Relaxed point defects in YSb3Se6 (P21/m)

Each is one defect in a periodic cell, named by the atoms that it adds and removes. Nearby atoms may have rearranged, and its site needn't be the most stable one. Unless it was free, the lattice is the bulk crystal's, which may come from another functional.

One Sb vacancy (Sb17Se36Y6, charge -2, atomic moments summing to 0.7 μB), relaxed in HSE06:
59
Lattice="11.8328 0 0.3566 0 11.8979 0 -2.7823 0 11.7378" pbc="T T T"
Y 2.134 0.998 0.38
Y 2.091 4.95 0.398
Y 2.094 8.942 0.401
Se 4.364 2.965 0.647
Se 4.365 10.906 0.642
Se 4.358 6.935 0.679
Se 11.095 0.986 1.574
Se 11.054 4.985 1.603
Se 11.055 8.893 1.6
Sb 6.53 0.995 2.06
Sb 6.529 4.94 2.051
Sb 6.533 8.946 2.051
Se 2.006 2.965 2.544
Se 2.012 10.928 2.544
Se 1.964 6.94 2.558
Se 8.213 2.974 2.659
Se 8.179 6.941 2.665
Se 8.216 10.913 2.654
Sb -0.453 6.936 3.379
Sb -0.34 2.87 3.585
Sb -0.332 11.002 3.585
Sb 2.901 4.917 5.1
Sb 2.905 8.961 5.104
Se 0.287 0.991 5.281
Se 5.99 0.988 5.289
Se 0.225 4.916 5.296
Se 6.113 4.963 5.324
Se 6.121 8.925 5.328
Se 0.226 8.96 5.3
Se 8.828 3 6.793
Se 3.11 3.059 6.827
Se 2.987 6.937 6.779
Se 8.892 6.944 6.806
Se 3.115 10.807 6.835
Se 8.824 10.892 6.789
Sb 5.876 2.953 7.014
Sb 5.89 10.932 7.027
Sb 6.28 6.944 7.094
Sb 9.431 1 8.434
Sb 9.487 4.881 8.625
Sb 9.491 9.024 8.631
Se 0.844 0.982 9.379
Se 0.826 4.947 9.433
Se 0.824 8.915 9.433
Se 7.07 0.992 9.515
Se 7.074 4.953 9.509
Se 7.076 8.921 9.509
Sb 2.513 2.973 9.956
Sb 2.494 6.934 10.011
Sb 2.516 10.892 9.952
Se -2.04 2.996 10.494
Se -2.003 6.944 10.503
Se -2.039 10.886 10.495
Se 4.717 0.994 11.413
Se 4.701 4.959 11.405
Se 4.704 8.923 11.405
Y 6.943 2.967 11.719
Y 6.964 6.935 11.704
Y 6.943 10.907 11.714
